Relaxed structures: P63/mmc Tl(10-10) on Fm-3m Pt(100)

4 cells of Tl(10-10) on 10 of Pt(100), with [0001] along [011]; the film is strained by +0.6% and −0.6% in the plane and +0.2% along its normal. The learned potential PET-MAD placed the film on the substrate, for up to three pairs of terminations. DFT then relaxed up to 6 Å on each side of the interface, with the rest of the substrate held and the rest of the film rigid, and the same atoms of each slab alone.

The interface (Pt60Tl32), relaxed in r2SCAN+rVV10:
92
Lattice="5.5655 0 0 0 13.9137 0 0 0 35.84" pbc="T T F"
Pt 1.392 1.393 7.123
Pt 4.175 1.393 7.123
Pt 1.392 4.176 7.123
Pt 4.175 4.176 7.123
Pt 1.392 6.959 7.123
Pt 4.175 6.959 7.123
Pt 1.392 9.742 7.123
Pt 4.175 9.742 7.123
Pt 1.392 12.524 7.123
Pt 4.175 12.524 7.123
Pt 0 0 9.035
Pt 2.783 0 9.035
Pt 0 2.783 9.035
Pt 2.783 2.783 9.035
Pt 0 5.565 9.035
Pt 2.783 5.565 9.035
Pt 0 8.348 9.035
Pt 2.783 8.348 9.035
Pt 0 11.131 9.035
Pt 2.783 11.131 9.035
Pt 1.39 1.391 10.996
Pt 4.173 1.391 10.996
Pt 1.39 4.174 10.996
Pt 4.173 4.174 10.996
Pt 1.39 6.957 10.996
Pt 4.173 6.957 10.996
Pt 1.39 9.74 10.996
Pt 4.173 9.74 10.996
Pt 1.39 12.523 10.996
Pt 4.173 12.523 10.996
Pt 0.005 0 12.934
Pt 2.782 0 12.932
Pt 0.004 2.789 12.937
Pt 2.784 2.789 12.937
Pt 0.003 5.574 12.946
Pt 2.788 5.574 12.945
Pt 0.003 8.341 12.947
Pt 2.788 8.341 12.947
Pt 0.003 11.123 12.938
Pt 2.785 11.123 12.938
Pt 1.4 1.387 14.889
Pt 4.179 1.381 14.875
Pt 1.402 4.19 14.892
Pt 4.182 4.183 14.89
Pt 1.405 6.959 14.927
Pt 4.185 6.958 14.927
Pt 1.402 9.722 14.897
Pt 4.183 9.728 14.896
Pt 1.401 12.525 14.888
Pt 4.179 12.532 14.875
Pt 0 2.767 16.843
Pt 0.001 11.149 16.842
Pt 2.809 11.15 16.849
Pt 2.809 -0.001 16.914
Pt 5.562 0 16.895
Pt 2.809 2.766 16.851
Pt 0.008 5.542 16.913
Pt 2.814 5.54 16.921
Pt 0.009 8.367 16.927
Pt 2.814 8.368 16.936
Tl 1.413 6.917 18.96
Tl 1.404 10.257 19.042
Tl 4.192 1.647 19.089
Tl 1.401 3.552 19.081
Tl 4.194 12.172 19.119
Tl 1.383 13.855 19.279
Tl 4.213 5.142 19.385
Tl 4.216 8.652 19.419
Tl 1.786 1.764 21.892
Tl 1.722 5.235 21.857
Tl 1.718 8.656 21.856
Tl 1.785 12.104 21.898
Tl 4.554 13.902 22.516
Tl 4.54 3.453 22.579
Tl 4.514 6.941 22.622
Tl 4.54 10.435 22.585
Tl 1.749 3.453 24.776
Tl 1.749 6.932 24.776
Tl 1.749 10.41 24.776
Tl 1.749 13.889 24.776
Tl 4.53 1.72 25.74
Tl 4.53 5.199 25.74
Tl 4.53 8.677 25.74
Tl 4.53 12.155 25.74
Tl 1.747 1.703 27.805
Tl 1.747 5.182 27.805
Tl 1.747 8.66 27.805
Tl 1.747 12.139 27.805
Tl 4.531 3.448 28.752
Tl 4.531 6.926 28.752
Tl 4.531 10.405 28.752
Tl 4.531 13.883 28.752

The strained slab of P63/mmc Tl(10-10) alone (Tl32), relaxed in r2SCAN+rVV10:
32
Lattice="5.5655 0 0 0 13.9137 0 0 0 23.04" pbc="T T F"
Tl 1.852 3.453 6.514
Tl 1.852 6.932 6.514
Tl 1.852 10.41 6.514
Tl 1.852 13.888 6.514
Tl 4.635 1.712 7.53
Tl 4.635 5.19 7.53
Tl 4.635 8.669 7.53
Tl 4.635 12.147 7.53
Tl 1.853 1.716 9.499
Tl 1.853 5.194 9.499
Tl 1.853 8.673 9.499
Tl 1.853 12.151 9.499
Tl 4.636 3.454 10.51
Tl 4.636 6.932 10.51
Tl 4.636 10.411 10.51
Tl 4.636 13.889 10.51
Tl 1.854 3.448 12.514
Tl 1.854 6.927 12.514
Tl 1.854 10.405 12.514
Tl 1.854 13.884 12.514
Tl 4.634 1.715 13.479
Tl 4.634 5.193 13.479
Tl 4.634 8.672 13.479
Tl 4.634 12.15 13.479
Tl 1.852 1.698 15.543
Tl 1.852 5.177 15.543
Tl 1.852 8.655 15.543
Tl 1.852 12.134 15.543
Tl 4.636 3.443 16.49
Tl 4.636 6.921 16.49
Tl 4.636 10.4 16.49
Tl 4.636 13.878 16.49
